Relaxed structures: amorphous SiO2/HfO2 with an oxide layer of 50% Eu and 50% Ga

Each slab has the added oxide between SiO2 below and HfO2 above. Learned potentials melted, quenched and relaxed it. DFT then relaxed only its middle, for up to 12 steps.

A slab (Eu4Ga4Hf24O108Si24), relaxed in r2SCAN:
164
Lattice="10.5 0 0 0 10.5 0 0 0 29" pbc="T T F"
O 2.121 7.28 5.243
O 0.8 4.905 5.259
O 3.674 9.359 5.549
O 0.813 2.128 5.605
O 10.127 7.461 5.614
O 4.831 1.484 5.653
O 3.021 3.514 5.72
Si 0.868 6.426 5.827
O 6.137 9.443 5.884
Si 1.425 3.586 6.008
O 0.05 10.174 6.018
Si 4.831 10.38 6.127
Si 3.241 7.932 6.215
Si 4.372 2.923 6.409
O 5.405 4.219 6.393
O 4.287 6.705 6.4
O 6.742 6.724 6.636
Si 9.913 8.779 6.568
Si 0.687 0.964 6.755
O 8.355 8.876 6.798
Si 6.857 8.357 6.88
Si 5.452 5.758 7.006
O 1.055 6.288 7.446
O 2.126 0.716 7.497
O 1.073 3.748 7.583
O 2.691 8.242 7.733
O 4.603 10.493 7.719
O 10.264 1.556 7.978
O 4.023 2.496 7.952
O 0.096 8.623 8.03
Si 3.498 0.993 8.35
Si 1.317 7.613 8.336
O 6.269 8.581 8.366
O 5.309 5.519 8.613
Si 0.381 2.865 8.738
O 9.705 3.901 9.189
O 3.217 0.549 9.842
O 1.306 7.423 9.913
Si 6.497 8.979 9.95
O 1.281 2.594 10.059
Si 4.721 5.117 10.078
O 3.407 6.009 10.24
O 7.514 10.23 10.19
O 8.281 2.225 10.359
O 4.503 3.528 10.398
Si 8.879 3.703 10.545
O 7.151 7.663 10.707
O 5.134 9.506 10.684
O 8.072 5.065 10.828
Si 2.01 6.405 10.931
O 1.172 5.055 10.988
Si 7.587 1.016 11.184
Si 3.853 10.403 11.181
O 5.653 5.625 11.324
O 6.177 1.738 11.43
Si 1.053 3.519 11.391
Si 7.148 6.242 11.484
Si 4.852 2.586 11.712
O 9.93 3.43 11.785
O 2.937 9.431 12.048
O 3.917 1.279 12.091
O 2.081 7.06 12.385
O 8.28 0.622 12.6
O 1.736 3.079 12.733
O 4.787 3.508 12.996
O 7.385 6.291 13.096
Si 3.096 8.162 13.055
O 4.562 7.595 13.24
Eu 10.319 2.766 14.047
Eu 4.996 5.568 13.973
O 10.062 5.154 14.139
O 1.354 0.914 14.198
O 2.956 5.174 14.292
Ga 7.903 0.775 14.383
O 7.346 2.512 14.447
Eu 3.198 2.619 14.536
Ga 8.486 5.924 14.542
O 2.483 8.538 14.524
O 10.07 9.117 14.644
Ga 1.276 5.242 14.872
Si 0.394 10.473 15.045
O 9.594 1.033 15.282
O 1.245 3.491 15.53
O 5.088 3.765 15.564
Si 6.62 3.317 15.669
O 7.464 4.758 15.678
O 7.448 10.199 15.82
O 4.194 1.071 15.892
Ga 8.798 8.888 15.948
O 8.349 7.141 15.952
O 1.089 6.482 16.299
Hf 2.426 8.014 16.352
O 1.052 10.038 16.512
O 4.036 6.878 16.55
O 6.883 2.418 17.034
Hf 4.191 0.661 17.686
Hf 7.752 0.767 17.788
Eu 7.984 5.755 17.79
O 3.106 9.375 17.802
O 9.188 9.542 17.769
O 9.702 4.271 17.902
O 9.6 1.589 18.035
O 2.622 4.398 17.999
O 2.379 1.536 18.086
O 5.919 4.912 18.14
Hf 0.815 5.463 18.116
O 6.016 10.22 18.109
Hf 4.131 5.788 18.224
Hf 0.71 0.507 18.292
O 2.224 6.938 18.597
O 9.984 6.839 18.727
O 7.486 7.566 19.048
O 4.541 2.19 19.094
O 4.59 7.405 19.413
O 7.621 2.05 19.468
Hf 2.585 3.059 19.512
Hf 9.496 3.076 19.522
Hf 6.098 3.425 19.515
Hf 9.274 8.477 19.488
Hf 2.827 8.519 19.6
Hf 6.055 8.849 19.578
O 0.764 1.99 19.847
O 0.819 9.53 19.755
O 0.865 4.543 19.977
O 7.886 4.54 19.985
O 4.231 4.548 20.052
O 4.268 9.896 20.08
O 7.82 9.885 20.055
O 2.558 3.396 21.633
O 6.055 3.398 21.635
O 9.557 3.392 21.637
O 2.557 8.644 21.649
O 6.055 8.645 21.649
O 9.556 8.641 21.648
O 2.558 0.67 21.837
O 6.06 0.67 21.839
O 9.558 0.665 21.841
O 2.557 5.922 21.834
O 6.062 5.922 21.839
O 9.559 5.92 21.835
Hf 0.808 4.808 22.119
Hf 4.308 4.81 22.119
Hf 7.81 4.808 22.122
Hf 0.809 10.056 22.133
Hf 4.308 10.057 22.133
Hf 7.806 10.055 22.134
Hf 2.559 2.146 23.218
Hf 6.058 2.146 23.22
Hf 9.559 2.141 23.221
Hf 2.558 7.389 23.228
Hf 6.06 7.391 23.23
Hf 9.559 7.388 23.228
O 4.308 0.999 23.649
O 0.811 3.436 23.59
O 4.304 3.438 23.59
O 7.804 3.435 23.592
O 0.807 6.242 23.65
O 4.308 6.243 23.648
O 0.808 8.683 23.604
O 4.307 8.683 23.604
O 7.803 8.682 23.606
O 0.808 0.998 23.651
O 7.808 0.997 23.654
O 7.813 6.242 23.653

A slab (Eu4Ga4Hf24O108Si24), relaxed in r2SCAN:
164
Lattice="10.5 0 0 0 10.5 0 0 0 29" pbc="T T F"
O 8.537 1.519 5.239
O 7.318 6.586 5.341
O 7.627 9.33 5.275
O 8.149 4.062 5.514
O 9.685 7.836 5.471
O 0.241 3.421 5.582
O 1.026 5.926 5.745
Si 9.214 2.897 5.898
O 5.529 4.662 5.886
Si 8.112 7.9 5.905
Si 7.677 0.293 5.97
O 2.837 4.144 6.133
Si 7.079 5.138 6.075
Si 0.442 7.311 6.324
O 6.146 0.677 6.403
Si 1.261 4.443 6.383
O 1.574 8.473 6.59
Si 4.309 4.074 6.811
O 4.557 2.524 7.124
O 8.451 0.153 7.387
O 9.367 2.627 7.496
O 7.882 7.853 7.526
Si 5.653 1.527 7.722
O 7.405 5.312 7.667
O 10.353 6.924 7.774
O 3.285 7.091 7.887
O 0.984 4.418 8.002
Si 2.449 8.462 7.973
O 4.376 4.827 8.246
Si 8.473 1.536 8.256
O 7.002 2.208 8.325
O 3.362 9.729 8.321
Si 7.291 6.694 8.515
O 5.745 7.101 8.664
Si 4.351 6.326 8.822
O 5.048 0.869 9.057
Si 0.09 7.557 9.282
O 1.482 8.373 9.257
Si 0.348 4.636 9.478
O 9.137 0.984 9.643
O 9.315 4.118 9.559
Si 4.028 10.308 9.685
O 8.093 6.38 9.886
O 9.607 8.704 9.868
O 6.572 4.293 10.119
O 0.348 6.17 10.092
Si 8.077 4.773 10.347
O 3.796 6.249 10.329
O 4.852 9.118 10.413
O 7.346 9.787 10.405
Si 8.936 10.07 10.437
O 1.16 3.797 10.591
O 3.068 0.51 10.826
Si 6.192 9.164 11.327
O 6.66 7.682 11.841
O 8.255 4.37 11.946
Si 3.473 6.381 11.899
O 4.772 2.109 12.012
O 9.414 10.34 11.956
Eu 5.89 3.979 12.112
Si 3.304 1.405 12.18
Si 1.468 3.93 12.178
O 2.542 5.139 12.362
O 2.158 2.488 12.5
O 3.171 7.822 12.453
O 4.918 5.923 12.623
O 5.888 10.019 12.641
Si 6.225 6.836 13.145
O 0.224 4.208 13.181
Si 9.477 0.278 13.512
Ga 5.678 1.088 13.502
O 3.638 0.621 13.587
O 9.341 1.869 13.719
O 6.744 2.677 13.812
Hf 8.9 3.787 13.787
O 7.119 5.712 13.875
O 0.374 10.165 14.11
Eu 3.748 8.964 14.196
O 5.655 7.827 14.27
O 8.287 9.956 14.311
O 1.842 7.752 14.831
Ga 0.275 8.595 14.943
O 6.014 0.417 15.293
Si 7.429 10.133 15.696
O 8.63 4.108 15.832
O 9.641 7.791 15.976
Eu 6.691 2.697 16.112
Eu 6.003 6.667 16.157
Ga 2.437 6.758 16.252
O 3.985 7.95 16.384
O 2.873 5.047 16.515
O 8.228 0.793 16.553
O 5.542 4.525 16.584
O 7.31 8.824 16.651
O 7.631 6.294 17.693
O 1.857 7.479 17.847
Hf 9.03 7.934 17.831
O 5.238 2.426 17.945
Hf 8.919 4.6 17.884
O 10.357 2.953 18.035
Hf 3.989 4.328 17.966
O 7.846 2.827 18.06
O 10.131 6.196 18.094
O 9.998 9.818 18.112
O 5.075 9.951 18.144
Hf 9.218 1.23 18.263
O 4.851 6.437 18.28
O 2.825 2.528 18.533
Hf 3.721 8.339 18.469
O 2.614 10.221 18.533
Ga 3.99 1.049 18.552
O 2.353 4.862 19.275
O 7.564 8.168 19.378
Hf 1.179 3.128 19.548
Hf 6.452 6.338 19.516
Hf 1.118 6.433 19.532
O 7.717 0.882 19.57
Hf 6.479 2.85 19.572
O 7.631 4.667 19.6
Hf 1.005 9.656 19.58
Hf 6.422 9.802 19.608
O 0.178 1.127 19.924
O 5.132 4.435 19.898
O 10.266 8.05 19.982
O 2.374 8.101 20.043
O 5.111 1.125 20.108
O 10.417 4.635 20.087
O 5.117 8.17 20.067
O 1.038 2.843 21.678
O 6.285 2.848 21.657
O 1.036 6.348 21.681
O 6.283 6.352 21.66
O 1.037 9.85 21.68
O 6.283 9.859 21.656
O 9.01 2.845 21.866
O 3.756 2.85 21.861
O 9.011 6.349 21.868
O 3.754 6.352 21.858
O 9.01 9.848 21.863
O 3.754 9.851 21.859
Hf 4.873 1.101 22.14
Hf 4.872 4.602 22.141
Hf 4.871 8.103 22.139
Hf 10.128 1.097 22.16
Hf 10.125 4.597 22.163
Hf 10.126 8.1 22.163
Hf 7.533 2.846 23.246
Hf 7.534 6.35 23.247
Hf 7.534 9.85 23.245
Hf 2.292 2.848 23.26
Hf 2.293 6.349 23.261
Hf 2.292 9.849 23.261
O 0.997 1.101 23.637
O 6.241 1.106 23.617
O 0.996 4.599 23.637
O 6.24 4.603 23.614
O 0.997 8.101 23.637
O 6.241 8.108 23.61
O 3.442 1.098 23.678
O 8.683 1.096 23.679
O 3.44 4.601 23.675
O 8.68 4.596 23.678
O 3.441 8.099 23.677
O 8.681 8.1 23.68

A slab (Eu4Ga4Hf24O108Si24), relaxed in r2SCAN:
164
Lattice="10.5 0 0 0 10.5 0 0 0 29" pbc="T T F"
O 0.289 7.352 5.329
O 8.168 8.371 5.327
O 7.539 0.433 5.487
O 8.546 5.795 5.537
O 2.95 8.216 5.534
O 5.524 9.154 5.459
O 7.878 3.098 5.863
Si 9.219 7.242 5.862
Si 7.068 9.426 5.929
O 3.415 0.221 6.189
O 10.325 4.081 6.234
Si 4.06 9.236 6.188
O 9.895 1.526 6.256
Si 1.636 7.568 6.255
Si 8.265 1.59 6.364
O 1.94 2.366 6.382
Si 8.732 4.411 6.355
Si 0.412 2.685 6.799
O 2.099 6.208 7.028
Si 2.875 1.327 7.233
O 1.203 8.597 7.445
O 9.375 7.399 7.479
O 7.112 9.356 7.561
O 4.313 8.902 7.739
O 7.849 1.303 7.943
O 4.19 2.051 7.879
O 8.316 4.594 7.899
Si 10.303 8.498 8.242
O 9.588 9.929 8.193
O 1.874 0.763 8.423
O 0.317 2.795 8.428
O 5.764 4.244 8.428
O 3.12 4.274 8.453
Si 2.657 5.803 8.502
Si 8.041 10.284 8.528
Si 4.426 3.384 8.781
O 3.954 6.67 8.958
Si 7.285 4.442 9.135
Si 4.242 8.228 9.204
Si 0.939 1.64 9.389
O 1.422 5.863 9.553
O 0.148 8.134 9.758
O 5.7 8.385 9.817
O 7.398 10.428 10.002
O 8.096 3.353 10.077
O 7.176 5.713 10.203
O 10.405 0.814 10.348
O 1.95 2.367 10.405
O 4.566 3.144 10.389
O 3.206 8.654 10.396
Si 0.571 6.798 10.557
O 8.091 8.17 10.642
Si 6.774 9.114 10.716
O 9.676 6.13 11.046
Si 8.145 6.638 11.184
Si 8.896 3.373 11.499
O 0.036 3.67 11.57
O 1.514 7.165 11.805
Si 3.023 7.792 11.804
Si 4.252 2.703 11.929
Si 1.42 2.826 11.857
Si 10.091 0.769 11.967
O 4.201 1.092 12.032
O 8.816 1.829 12.149
O 4.172 6.738 12.112
O 6.225 9.404 12.213
O 2.81 3.382 12.487
O 8.07 4.208 12.566
O 0.886 1.51 12.688
O 7.551 6.878 12.676
O 9.731 9.921 12.701
O 5.429 3.253 12.895
Eu 5.812 5.469 12.922
O 2.932 8.926 13.002
Ga 5.26 0.253 13.193
Eu 8.011 9.106 13.746
O 6.746 0.554 14.159
Eu 7.551 2.684 14.171
Si 2.75 9.362 14.506
O 3.876 0.068 14.707
O 1.762 5.41 14.928
O 7.192 4.718 14.972
O 4.962 6.118 14.991
O 9.594 2.436 15.25
O 1.39 9.886 15.23
O 7.995 7.668 15.447
Ga 3.245 6.134 15.534
O 3.008 8.096 15.591
O 8.81 10.079 15.907
Hf 10.411 0.795 16.047
Ga 3.423 1.396 16.022
Eu 0.631 3.987 15.986
Hf 6.706 6.203 16.039
O 1.672 1.999 16.124
O 4.573 2.779 16.09
O 5.884 8.322 16.689
Hf 7.832 8.797 17.147
Hf 1.992 8.848 17.223
O 3.228 5.27 17.412
Ga 4.613 3.911 17.525
O 0.442 9.943 17.518
O 3.302 0.143 17.556
O 6.01 5.125 17.655
O 8.005 6.71 17.74
O 6.613 0.123 17.826
O 10.057 4.66 17.894
O 1.115 7.205 17.923
O 9.899 1.585 18.043
Hf 5.067 9.345 18.238
O 3.4 8.138 18.564
O 9.309 8.529 18.792
O 4.647 2.604 18.895
Hf 9.88 6.541 18.92
Hf 9.922 3.235 19.245
Hf 2.839 6.292 19.16
O 6.31 8.168 19.188
Hf 10.025 10.379 19.242
Hf 6.592 1.486 19.344
O 1.471 2.739 19.277
O 7.945 2.88 19.317
Hf 6.575 6.246 19.303
Hf 2.933 1.466 19.365
O 4.765 0.194 19.836
O 4.651 5.609 19.816
O 1.423 0.031 19.866
O 8.165 0.242 19.901
O 8.38 5.486 19.895
O 1.096 5.554 19.852
O 2.984 6.703 21.447
O 6.491 6.7 21.449
O 9.993 6.7 21.449
O 9.991 1.449 21.451
O 2.992 1.454 21.452
O 6.488 1.451 21.451
O 2.989 4.176 21.642
O 6.491 4.175 21.642
O 9.991 4.171 21.638
O 2.991 9.428 21.643
O 6.49 9.424 21.641
O 9.991 9.424 21.64
Hf 1.242 0.044 21.934
Hf 4.741 0.045 21.935
Hf 8.241 0.042 21.933
Hf 1.239 5.294 21.931
Hf 4.74 5.292 21.93
Hf 8.242 5.291 21.931
Hf 2.99 2.709 23.035
Hf 6.49 2.707 23.034
Hf 9.991 2.707 23.033
Hf 2.989 7.957 23.031
Hf 6.49 7.957 23.031
Hf 9.991 7.956 23.032
O 1.241 1.416 23.406
O 4.741 1.417 23.407
O 8.24 1.415 23.403
O 1.24 6.665 23.405
O 4.736 6.667 23.398
O 8.242 6.665 23.401
O 1.238 3.858 23.46
O 4.74 3.859 23.46
O 8.242 3.858 23.461
O 1.239 9.107 23.461
O 4.741 9.107 23.46
O 8.24 9.106 23.46

A slab (Eu4Ga4Hf24O108Si24), relaxed in r2SCAN:
164
Lattice="10.5 0 0 0 10.5 0 0 0 29" pbc="T T F"
O 8.62 4.161 5.218
O 5.714 4.137 5.41
O 0.747 5.16 5.376
O 2.702 7.331 5.503
O 5.277 7.773 5.69
O 3.892 2.138 5.838
O 7.341 6.293 5.827
Si 7.195 4.681 5.888
Si 10.064 4.243 6.038
O 3.81 9.864 6.015
O 3.202 4.806 6.126
Si 2.022 5.938 6.093
Si 4.367 3.67 6.261
Si 3.845 8.242 6.258
O 0.061 2.708 6.387
Si 6.628 7.547 6.544
O 7.486 8.92 6.476
O 9.301 0.423 6.656
Si 3.911 0.792 6.796
Si 8.727 9.537 7.307
O 7.202 4.192 7.426
O 9.757 8.275 7.389
Si 9.943 1.676 7.511
O 9.688 4.899 7.489
O 1.394 6.51 7.475
O 2.667 0.768 7.807
O 5.21 1.019 7.792
O 4.679 3.568 7.85
O 3.847 7.892 7.862
O 6.277 7.185 8.111
Si 0.535 7.675 8.196
Si 8.517 4.153 8.346
O 1.433 8.998 8.44
O 8.979 2.593 8.463
O 0.371 0.977 8.642
Si 1.675 0.043 8.844
Si 5.148 2.332 8.779
O 8.257 10.079 8.758
Si 4.896 7.31 8.968
O 4.466 5.854 9.446
O 6.51 2.41 9.629
O 0.176 7.09 9.646
O 8.229 4.934 9.685
O 3.981 2.365 10.003
O 2.244 0.386 10.346
O 4.68 8.277 10.3
Si 8.574 9.836 10.36
O 10.167 9.475 10.622
Eu 3.54 4.707 10.926
Si 0.492 8.062 10.916
O 8.237 0.784 10.987
Si 2.822 1.737 11.01
O 1.754 3.037 10.962
O 7.726 8.594 11.032
Si 7.146 1.985 11.104
O 2.102 8.255 11.059
Si 8.532 4.703 11.246
O 10.115 4.482 11.411
Si 3.652 8.094 11.578
O 7.826 3.331 11.712
O 7.994 6.018 11.966
O 6.001 1.487 12.073
Si 0.777 3.697 12.167
O 3.742 6.58 12.208
O 10.353 7.334 12.162
Si 7.562 7.558 12.3
O 3.214 1.669 12.578
O 4.882 4.119 12.574
O 1.79 4.922 12.681
O 3.938 9.188 12.727
O 6.098 7.327 12.957
O 0.39 2.625 13.239
Ga 4.958 2.305 13.281
Ga 5.109 5.787 13.411
O 8.348 8.139 13.599
Ga 10.317 8.108 13.803
Si 1.945 5.917 14.02
O 1.654 7.482 14.044
Si 4.179 9.582 14.279
O 5.065 0.463 14.391
Eu 1.254 1.057 14.472
O 10.302 9.882 14.478
O 3.403 5.492 14.756
O 6.292 5.427 14.852
O 5.14 2.866 15.148
O 0.865 5.223 15.088
O 2.845 10.107 15.054
O 4.801 8.346 15.204
Eu 7.272 7.385 15.468
O 9.758 7.587 15.528
O 2.542 2.405 15.711
Ga 4.138 1.328 15.825
Hf 2.258 4.276 16.335
Hf 5.671 4.355 16.402
Hf 9.767 9.502 16.368
Hf 3.86 7.431 16.792
Hf 0.011 6.286 16.907
O 0.355 0.543 16.976
O 2.226 6.338 17.023
O 7.873 9.277 17.032
O 8.492 6.056 17.055
O 5.524 6.386 17.229
O 4.531 0.694 17.425
O 0.609 4.219 17.422
O 3.938 4.052 17.496
O 0.29 8.362 17.66
O 6.922 3.786 17.776
O 3.726 8.724 18.139
O 7.651 1.118 18.769
Hf 0.686 0.781 18.926
Eu 7.272 5.953 18.942
O 0.096 6.201 18.988
Hf 7.528 9.715 19.006
O 2.53 1.729 19.059
Hf 3.929 10.484 19.091
O 10.104 2.309 19.185
Hf 0.191 4.141 19.41
O 8.449 7.814 19.372
Hf 7.005 2.759 19.516
Hf 3.8 3.357 19.473
Hf 10.405 8.078 19.592
O 5.191 1.932 19.686
O 9.512 10.02 19.732
O 5.551 4.516 19.941
O 8.731 4.502 19.943
O 1.858 9.847 19.887
O 5.691 9.78 19.856
O 2.11 4.435 19.971
O 0.271 3.29 21.58
O 3.769 3.295 21.578
O 7.277 3.289 21.58
O 0.274 8.539 21.588
O 3.773 8.543 21.585
O 7.282 8.538 21.589
O 0.269 0.567 21.783
O 3.771 0.569 21.777
O 7.274 0.565 21.782
O 0.272 5.817 21.781
O 3.773 5.821 21.773
O 7.274 5.818 21.777
Hf 2.023 4.707 22.061
Hf 5.522 4.708 22.061
Hf 9.023 4.705 22.066
Hf 2.02 9.955 22.07
Hf 5.521 9.956 22.07
Hf 9.023 9.953 22.074
Hf 0.27 2.044 23.168
Hf 3.77 2.045 23.162
Hf 7.272 2.042 23.166
Hf 0.273 7.29 23.172
Hf 3.775 7.291 23.168
Hf 7.276 7.289 23.171
O 2.02 3.339 23.536
O 5.519 3.338 23.532
O 9.021 3.338 23.541
O 2.022 8.587 23.544
O 5.524 8.587 23.541
O 2.021 0.899 23.592
O 5.519 0.898 23.59
O 9.02 0.896 23.596
O 2.027 6.144 23.59
O 5.523 6.145 23.589
O 9.022 6.143 23.594
O 9.026 8.585 23.551

A slab (Eu4Ga4Hf24O108Si24), relaxed in r2SCAN:
164
Lattice="10.5 0 0 0 10.5 0 0 0 29" pbc="T T F"
O 6.755 5.609 5.481
O 3.919 6.022 5.472
O 9.316 6.219 5.489
O 10.026 8.776 5.488
O 8.464 3.611 5.656
O 1.366 6.71 5.654
O 8.96 0.891 5.87
Si 8.218 5.173 6.055
Si 10.4 7.28 6.056
O 2.693 2.35 6.168
O 5.055 3.831 6.222
Si 5.292 5.45 6.155
O 0.951 0.298 6.336
Si 9.948 10.167 6.338
Si 2.692 6.386 6.506
Si 8.991 2.382 6.575
Si 4.161 2.634 6.84
O 0.071 2.704 6.847
O 4.995 1.237 6.863
Si 1.38 1.749 6.934
O 3.12 7.67 7.4
O 5.401 6.365 7.522
O 5.299 9.043 7.474
O 2.547 5.173 7.599
O 8.339 5.241 7.674
O 10.437 7.407 7.687
O 9.418 9.768 7.836
O 8.08 2.36 7.929
Si 5.199 0.071 7.989
Si 4.609 7.704 8.057
O 3.86 3.095 8.362
O 1.715 1.569 8.497
O 6.625 0.3 8.697
Si 9.597 8.398 8.686
Si 3.162 4.442 8.927
O 3.906 0.121 8.967
O 8.208 7.57 8.955
Si 8.342 5.941 9.115
Si 7.788 1.359 9.177
Si 2.589 0.915 9.69
O 1.736 4.252 9.669
O 4.744 7.761 9.653
O 9.173 0.757 9.82
O 9.69 5.241 9.861
O 4.061 5.288 9.937
O 7.106 5.489 10.064
O 10.197 8.754 10.101
O 7.122 2.326 10.299
O 1.406 0.014 10.363
Si 0.508 4.638 10.641
Si 10.312 10.314 10.574
Si 4.224 6.695 10.751
O 2.873 1.971 10.941
O 2.873 7.362 11.314
O 0.498 3.239 11.551
Si 6.832 5.634 11.661
O 0.914 5.746 11.726
Si 6.999 2.483 11.886
O 5.355 6.34 11.866
O 9.889 10.35 12.097
Si 1.877 2.547 12.174
O 6.688 4.077 12.287
O 7.973 6.437 12.405
Si 1.694 7.007 12.394
O 5.725 1.758 12.543
O 8.305 1.883 12.634
O 7.472 9.787 12.919
O 0.581 7.997 12.953
Si 8.704 0.348 13.073
O 2.674 3.657 13.132
O 1.446 1.363 13.193
O 3.672 9.438 13.553
O 2.552 6.408 13.661
Eu 9.042 7.667 13.746
Hf 5.53 10.369 13.732
Eu 4.883 3.414 14.008
Ga 2.638 0.336 14.2
O 10.264 5.532 14.409
O 9.389 0.22 14.538
O 4.188 1.341 14.51
Hf 1.589 4.893 14.624
O 6.853 0.729 15.014
O 5.748 8.953 15.061
O 8.927 2.759 15.199
O 5.098 5.737 15.206
Eu 3.842 7.681 15.215
Ga 0.128 1.366 15.316
O 7.968 6.409 15.528
O 1.488 0.064 15.608
Si 7.545 2.008 15.644
O 1.061 3.099 15.611
O 6.409 3.176 15.629
Hf 9.027 4.747 15.763
O 2.026 5.891 16.213
Hf 6.258 6.058 16.774
O 2.983 8.752 17.028
Eu 6.327 9.931 17.068
O 7.73 1.546 17.206
O 10.344 1.187 17.27
O 7.695 4.486 17.322
O 5.374 7.756 17.299
O 5.143 1.298 17.444
O 10.264 4.804 17.365
O 0.243 8.111 17.53
Hf 1.159 2.971 17.734
O 5.133 4.649 17.716
Hf 1.435 9.933 17.667
Ga 1.155 6.416 17.822
O 2.312 1.359 17.92
Hf 6.236 2.978 17.961
O 8.13 9.752 18.422
O 2.501 4.003 18.524
O 8.026 6.63 18.598
Hf 9.054 1.156 18.863
O 2.661 6.622 18.851
Hf 3.987 8.155 18.875
Hf 3.943 0.988 19.019
Hf 8.913 4.796 19.005
Hf 9.266 8.17 18.958
Ga 3.855 5.084 19.126
O 2.686 9.784 19.25
O 7.838 2.925 19.278
O 10.389 2.896 19.327
O 5.237 9.873 19.29
O 10.43 6.319 19.429
O 10.453 10.029 19.376
O 5.01 2.759 19.512
O 5.111 6.486 19.537
O 3.986 1.168 21.06
O 9.237 1.173 21.057
O 3.99 4.669 21.06
O 9.24 4.674 21.059
O 3.992 8.174 21.063
O 9.244 8.166 21.06
O 1.262 1.168 21.253
O 6.511 1.169 21.256
O 1.265 4.669 21.255
O 6.515 4.67 21.254
O 1.27 8.168 21.254
O 6.517 8.167 21.256
Hf 0.147 2.919 21.541
Hf 5.397 2.919 21.544
Hf 0.149 6.419 21.544
Hf 5.401 6.418 21.544
Hf 0.15 9.916 21.54
Hf 5.398 9.917 21.545
Hf 2.733 1.167 22.642
Hf 7.982 1.169 22.642
Hf 2.733 4.666 22.644
Hf 7.984 4.669 22.643
Hf 2.736 8.167 22.645
Hf 7.987 8.167 22.644
O 4.024 2.918 23.012
O 9.274 2.921 23.01
O 4.027 6.416 23.013
O 9.278 6.418 23.016
O 4.027 9.919 23.018
O 9.276 9.92 23.008
O 1.584 2.916 23.07
O 6.834 2.92 23.071
O 1.586 6.418 23.074
O 6.837 6.418 23.073
O 1.585 9.916 23.069
O 6.836 9.917 23.07

A slab (Eu4Ga4Hf24O108Si24), relaxed in r2SCAN:
164
Lattice="10.5 0 0 0 10.5 0 0 0 29" pbc="T T F"
O 10.09 9.16 5.212
O 9.346 1.275 5.296
O 10.116 6.56 5.282
O 9.196 4.045 5.428
O 2.081 8.043 5.521
Si 0.441 7.893 5.793
O 7.469 5.895 5.962
Si 9.2 10.285 5.988
Si 9.087 5.543 6.073
O 4.703 9.292 6.112
O 7.614 9.796 6.084
Si 9.341 2.633 6.217
O 5.853 1.203 6.278
O 4.55 5.86 6.269
Si 3.198 8.731 6.594
Si 6.062 10.117 6.623
O 5.995 3.833 6.739
Si 6.083 5.442 6.735
O 0.166 2.857 7.119
Si 6.465 2.39 7.221
O 8.076 2.392 7.197
O 2.293 9.936 7.188
O 0.282 7.858 7.435
O 10.027 10.475 7.393
O 1.754 5.787 7.536
Si 3.392 6.002 7.47
O 9.614 5.577 7.65
O 3.493 7.612 7.746
Si 1.002 10.329 8.087
O 6.267 6.156 8.178
Si 0.398 6.431 8.245
O 6.15 9.936 8.24
O 3.85 4.76 8.44
O 1.461 1.271 8.669
O 6.029 2.026 8.739
Si 0.568 2.601 8.661
O 1.502 3.75 9.318
Si 6.291 0.571 9.418
O 0.879 9.406 9.424
O 9.765 2.352 9.616
Si 3.05 4.104 9.716
Si 6.69 6.06 9.737
O 0.19 6.501 9.812
O 7.808 0.548 10.04
O 7.991 7.046 9.997
O 7.111 4.574 10.109
O 3.776 2.758 10.22
O 5.166 0.511 10.596
Si 9.078 1.338 10.655
O 5.438 6.53 10.713
Si 9.395 6.823 10.809
O 3.085 5.229 10.874
Si 0.437 9.375 10.954
O 10.138 0.263 11.33
Si 4.624 1.899 11.297
O 9.852 8.28 11.377
Si 4.242 6.032 11.717
O 5.894 2.68 11.937
O 9.275 5.733 11.949
O 1.712 9.297 11.934
Eu 7.844 4.114 12.047
O 8.739 2.074 12.056
O 3.472 7.341 12.307
O 3.661 1.694 12.615
O 4.776 5.09 12.908
Si 2.463 8.345 13.024
Eu 9.005 0.417 13.632
O 7.834 9.116 13.553
O 1.246 7.577 13.848
Eu 5.227 3.257 13.936
Ga 3.054 0.634 13.996
O 3.211 9.332 14.054
O 7.096 1.277 14.35
O 7.334 4.356 14.301
O 1.352 1.173 14.549
O 6.194 7.127 14.826
Si 7.187 8.411 14.798
O 4.535 1.133 15.08
O 2.852 6.12 15.247
Si 1.342 6.669 15.169
O 0.238 5.458 15.251
Si 6.069 0.726 15.449
Hf 7.135 5.629 15.72
O 8.414 7.676 15.719
O 6.337 9.582 15.718
O 9.788 10.167 15.921
Ga 0.755 3.98 16.113
O 5.444 4.496 16.141
Ga 0.555 1.016 16.157
O 9.963 2.645 16.375
O 2.519 3.632 16.457
Ga 3.755 5.253 16.509
O 1.055 7.56 16.563
O 6.334 1.604 16.793
Hf 9.537 8.59 17.136
O 7.724 4.339 17.611
O 6.93 6.603 17.614
O 3.976 6.925 17.703
O 1.425 1.327 17.759
Hf 5.91 3.164 17.93
Eu 5.837 8.5 17.853
O 3.839 9.625 17.929
O 7.951 9.47 18.033
O 0.555 4.22 18.127
Hf 2.36 8.274 18.074
O 4.084 4.402 18.212
O 0.632 9.336 18.172
Hf 9.185 3.13 18.28
Hf 2.527 2.976 18.518
O 4.362 1.995 18.589
O 9.478 6.793 18.843
O 7.369 2.212 19.017
O 9.644 1.474 19.232
Hf 7.503 5.851 19.344
O 2.144 6.832 19.45
Hf 0.725 0.299 19.548
Hf 7.866 0.299 19.543
Hf 3.972 0.318 19.567
Hf 0.48 5.663 19.561
Hf 4.197 5.871 19.579
O 5.956 4.467 19.835
O 5.822 7.043 19.806
O 5.891 10.017 19.831
O 2.322 1.564 20.002
O 2.326 4.357 20.043
O 9.258 4.401 19.963
O 2.411 9.476 20.002
O 9.448 9.689 20.145
O 0.619 0.301 21.649
O 0.614 5.548 21.646
O 4.13 5.545 21.648
O 7.618 5.551 21.649
O 4.131 0.295 21.654
O 7.631 0.3 21.651
O 0.62 3.025 21.84
O 4.122 3.019 21.838
O 7.62 3.024 21.842
O 0.625 8.275 21.836
O 4.128 8.272 21.841
O 7.626 8.273 21.846
Hf 2.371 4.138 22.128
Hf 5.871 4.142 22.132
Hf 9.369 4.143 22.13
Hf 2.376 9.391 22.133
Hf 5.878 9.391 22.136
Hf 9.375 9.395 22.133
Hf 0.62 1.558 23.232
Hf 4.123 1.557 23.233
Hf 7.623 1.557 23.233
Hf 0.622 6.808 23.227
Hf 4.125 6.805 23.23
Hf 7.624 6.805 23.234
O 2.373 0.266 23.6
O 5.879 0.267 23.604
O 9.376 0.267 23.607
O 2.372 5.515 23.592
O 5.873 5.515 23.606
O 9.369 5.517 23.602
O 2.372 2.707 23.658
O 5.869 2.708 23.662
O 9.37 2.709 23.66
O 2.373 7.955 23.658
O 5.873 7.957 23.663
O 9.378 7.958 23.66
